Relaxed surfaces of Nb3AsTe3 (P63/m)

Miller indices refer to the conventional cell with roughly a = 10.5 Å, c = 3.6 Å. A slab's termination, or an adsorbate's site, needn't be the most stable one. Unless it was free, the lattice is the bulk crystal's, which may come from another functional.

A (30-31) slab with O added as an adsorbate (8 As, 24 Nb, 1 O and 24 Te atoms), relaxed in RPBE with the first 41 atoms held:
57
Lattice="10.5963 0 0 5.2981 14.1868 0 0 0 25.2996" pbc="T T F"
Te 6.877 12.702 6.128
Te 8.547 0.304 6.784
As 5.412 9.577 7.224
Te 3.489 4.562 7.346
Nb 14.884 12.04 7.595
Nb 4.754 7.056 7.832
Te 7.381 6.402 7.86
Nb 8.591 14.036 7.914
As 5.408 1.441 8.302
Te 12.677 10.627 8.346
Te 1.185 1.508 8.365
Nb 7.11 11.192 8.442
Nb 5.918 4.084 8.524
Nb 12.096 13.372 8.601
Te 8.531 3.068 9.276
Nb 9.234 0.341 9.568
Te 9.524 12.109 9.591
Nb 3.421 2.529 9.724
Nb 4.617 9.569 9.752
As 5.264 12.173 9.902
Te 3.122 7.234 10.011
Nb 5.876 6.666 10.275
Nb 7.315 13.843 10.325
Te 7.277 9.154 10.494
Nb 6.55 1.804 10.755
Te 11.922 4.162 10.868
As 5.215 4.125 10.97
Te 12.653 13.352 11.273
Te 8.54 5.9 11.526
As 10.68 0.941 11.83
Te 3.972 0.903 11.931
Nb 9.344 3.261 12.045
Te 13.916 10.099 12.305
Nb 3.282 5.409 12.475
Nb 4.72 12.586 12.525
Te 7.474 12.019 12.789
As 5.333 7.079 12.897
Nb 5.979 9.684 13.047
Nb 1.877 2.537 13.076
Nb 6.66 4.724 13.232
Te 11.668 7.143 13.208
Te 7.339 2.01 13.529
Nb 9.929 0.889 14.252
Nb 3.478 8.044 14.346
Nb 9.22 5.912 14.396
Te 8.495 8.654 14.433
As 10.453 3.448 14.49
Te 3.95 3.673 14.559
Te 13.781 12.777 14.944
Nb 5.829 12.177 14.973
Nb 12.25 5.401 15.139
Nb 6.337 7.205 15.21
Te 1.768 0.487 15.453
As 5.218 9.652 15.573
O 10.613 6 15.937
Te 7.31 4.744 16.021
Te 3.664 6.68 16.714

A (30-31) slab with O added as an adsorbate (8 As, 24 Nb, 1 O and 24 Te atoms), relaxed in RPBE with the first 41 atoms held:
57
Lattice="10.5963 0 0 5.2981 14.1868 0 0 0 25.2996" pbc="T T F"
Te 6.877 12.702 6.128
Te 8.547 0.304 6.784
As 5.412 9.577 7.224
Te 3.489 4.562 7.346
Nb 14.884 12.04 7.595
Nb 4.754 7.056 7.832
Te 7.381 6.402 7.86
Nb 8.591 14.036 7.914
As 5.408 1.441 8.302
Te 12.677 10.627 8.346
Te 1.185 1.508 8.365
Nb 7.11 11.192 8.442
Nb 5.918 4.084 8.524
Nb 12.096 13.372 8.601
Te 8.531 3.068 9.276
Nb 9.234 0.341 9.568
Te 9.524 12.109 9.591
Nb 3.421 2.529 9.724
Nb 4.617 9.569 9.752
As 5.264 12.173 9.902
Te 3.122 7.234 10.011
Nb 5.876 6.666 10.275
Nb 7.315 13.843 10.325
Te 7.277 9.154 10.494
Nb 6.55 1.804 10.755
Te 11.922 4.162 10.868
As 5.215 4.125 10.97
Te 12.653 13.352 11.273
Te 8.54 5.9 11.526
As 10.68 0.941 11.83
Te 3.972 0.903 11.931
Nb 9.344 3.261 12.045
Te 13.916 10.099 12.305
Nb 3.282 5.409 12.475
Nb 4.72 12.586 12.525
Te 7.474 12.019 12.789
As 5.333 7.079 12.897
Nb 5.979 9.684 13.047
Nb 1.877 2.537 13.076
Nb 6.66 4.724 13.232
Te 11.668 7.143 13.208
Te 7.37 2 13.529
Nb 9.094 5.893 14.199
Nb 9.998 1.038 14.272
Te 4.13 3.536 14.414
As 10.512 3.665 14.5
Te 8.529 8.592 14.468
Nb 3.251 8.373 14.635
Nb 2.063 5.228 14.887
Nb 5.869 12.26 14.982
Te 13.842 12.906 14.954
Nb 6.198 7.268 15.24
Te 1.836 0.536 15.464
As 5.581 9.768 15.631
O 13.061 9.482 15.701
Te 7.329 4.81 16.003
Te 3.796 6.467 16.697

A (30-31) slab with O added as an adsorbate (8 As, 24 Nb, 1 O and 24 Te atoms), relaxed in RPBE with the first 41 atoms held:
57
Lattice="10.5963 0 0 5.2981 14.1868 0 0 0 25.2996" pbc="T T F"
Te 6.877 12.702 6.128
Te 8.547 0.304 6.784
As 5.412 9.577 7.224
Te 3.489 4.562 7.346
Nb 14.884 12.04 7.595
Nb 4.754 7.056 7.832
Te 7.381 6.402 7.86
Nb 8.591 14.036 7.914
As 5.408 1.441 8.302
Te 12.677 10.627 8.346
Te 1.185 1.508 8.365
Nb 7.11 11.192 8.442
Nb 5.918 4.084 8.524
Nb 12.096 13.372 8.601
Te 8.531 3.068 9.276
Nb 9.234 0.341 9.568
Te 9.524 12.109 9.591
Nb 3.421 2.529 9.724
Nb 4.617 9.569 9.752
As 5.264 12.173 9.902
Te 3.122 7.234 10.011
Nb 5.876 6.666 10.275
Nb 7.315 13.843 10.325
Te 7.277 9.154 10.494
Nb 6.55 1.804 10.755
Te 11.922 4.162 10.868
As 5.215 4.125 10.97
Te 12.653 13.352 11.273
Te 8.54 5.9 11.526
As 10.68 0.941 11.83
Te 3.972 0.903 11.931
Nb 9.344 3.261 12.045
Te 13.916 10.099 12.305
Nb 3.282 5.409 12.475
Nb 4.72 12.586 12.525
Te 7.474 12.019 12.789
As 5.333 7.079 12.897
Nb 5.979 9.684 13.047
Nb 1.877 2.537 13.076
Nb 6.66 4.724 13.232
Te 11.668 7.143 13.208
Te 7.36 2.006 13.537
Nb 9.108 5.923 14.196
Nb 9.983 0.986 14.275
Te 8.519 8.675 14.279
Te 4.111 3.571 14.441
Nb 3.486 8.033 14.358
As 10.469 3.652 14.486
Nb 1.987 5.225 14.883
Te 13.789 12.889 14.905
Nb 5.842 12.26 14.956
Te 1.817 0.555 15.464
As 4.888 9.887 15.456
Nb 6.422 7.538 15.724
Te 7.278 4.848 15.976
Te 3.622 6.553 16.688
O 6.81 8.062 17.316

A (30-31) slab (8 As, 24 Nb and 24 Te atoms), relaxed in RPBE with the first 41 atoms held:
56
Lattice="10.5963 0 0 5.2981 14.1868 0 0 0 25.2996" pbc="T T F"
Te 6.877 12.702 6.128
Te 8.547 0.304 6.784
As 5.412 9.577 7.224
Te 3.489 4.562 7.346
Nb 14.884 12.04 7.595
Nb 4.754 7.056 7.832
Te 7.381 6.402 7.86
Nb 8.591 14.036 7.914
As 5.408 1.441 8.302
Te 12.677 10.627 8.346
Te 1.185 1.508 8.365
Nb 7.11 11.192 8.442
Nb 5.918 4.084 8.524
Nb 12.096 13.372 8.601
Te 8.531 3.068 9.276
Nb 9.234 0.341 9.568
Te 9.524 12.109 9.591
Nb 3.421 2.529 9.724
Nb 4.617 9.569 9.752
As 5.264 12.173 9.902
Te 3.122 7.234 10.011
Nb 5.876 6.666 10.275
Nb 7.315 13.843 10.325
Te 7.277 9.154 10.494
Nb 6.55 1.804 10.755
Te 11.922 4.162 10.868
As 5.215 4.125 10.97
Te 12.653 13.352 11.273
Te 8.54 5.9 11.526
As 10.68 0.941 11.83
Te 3.972 0.903 11.931
Nb 9.344 3.261 12.045
Te 13.916 10.099 12.305
Nb 3.282 5.409 12.475
Nb 4.72 12.586 12.525
Te 7.474 12.019 12.789
As 5.333 7.079 12.897
Nb 5.979 9.684 13.047
Nb 1.877 2.537 13.076
Nb 6.66 4.724 13.232
Te 11.668 7.143 13.208
Te 7.362 1.996 13.522
Nb 9.096 5.884 14.199
Nb 9.975 0.984 14.274
Te 4.115 3.555 14.43
Nb 3.485 8.056 14.354
As 10.484 3.625 14.496
Te 8.515 8.629 14.457
Nb 2.007 5.214 14.884
Te 13.815 12.851 14.939
Nb 5.844 12.194 14.967
Nb 6.307 7.211 15.201
Te 1.809 0.503 15.449
As 5.179 9.674 15.573
Te 7.348 4.763 16.013
Te 3.722 6.546 16.667
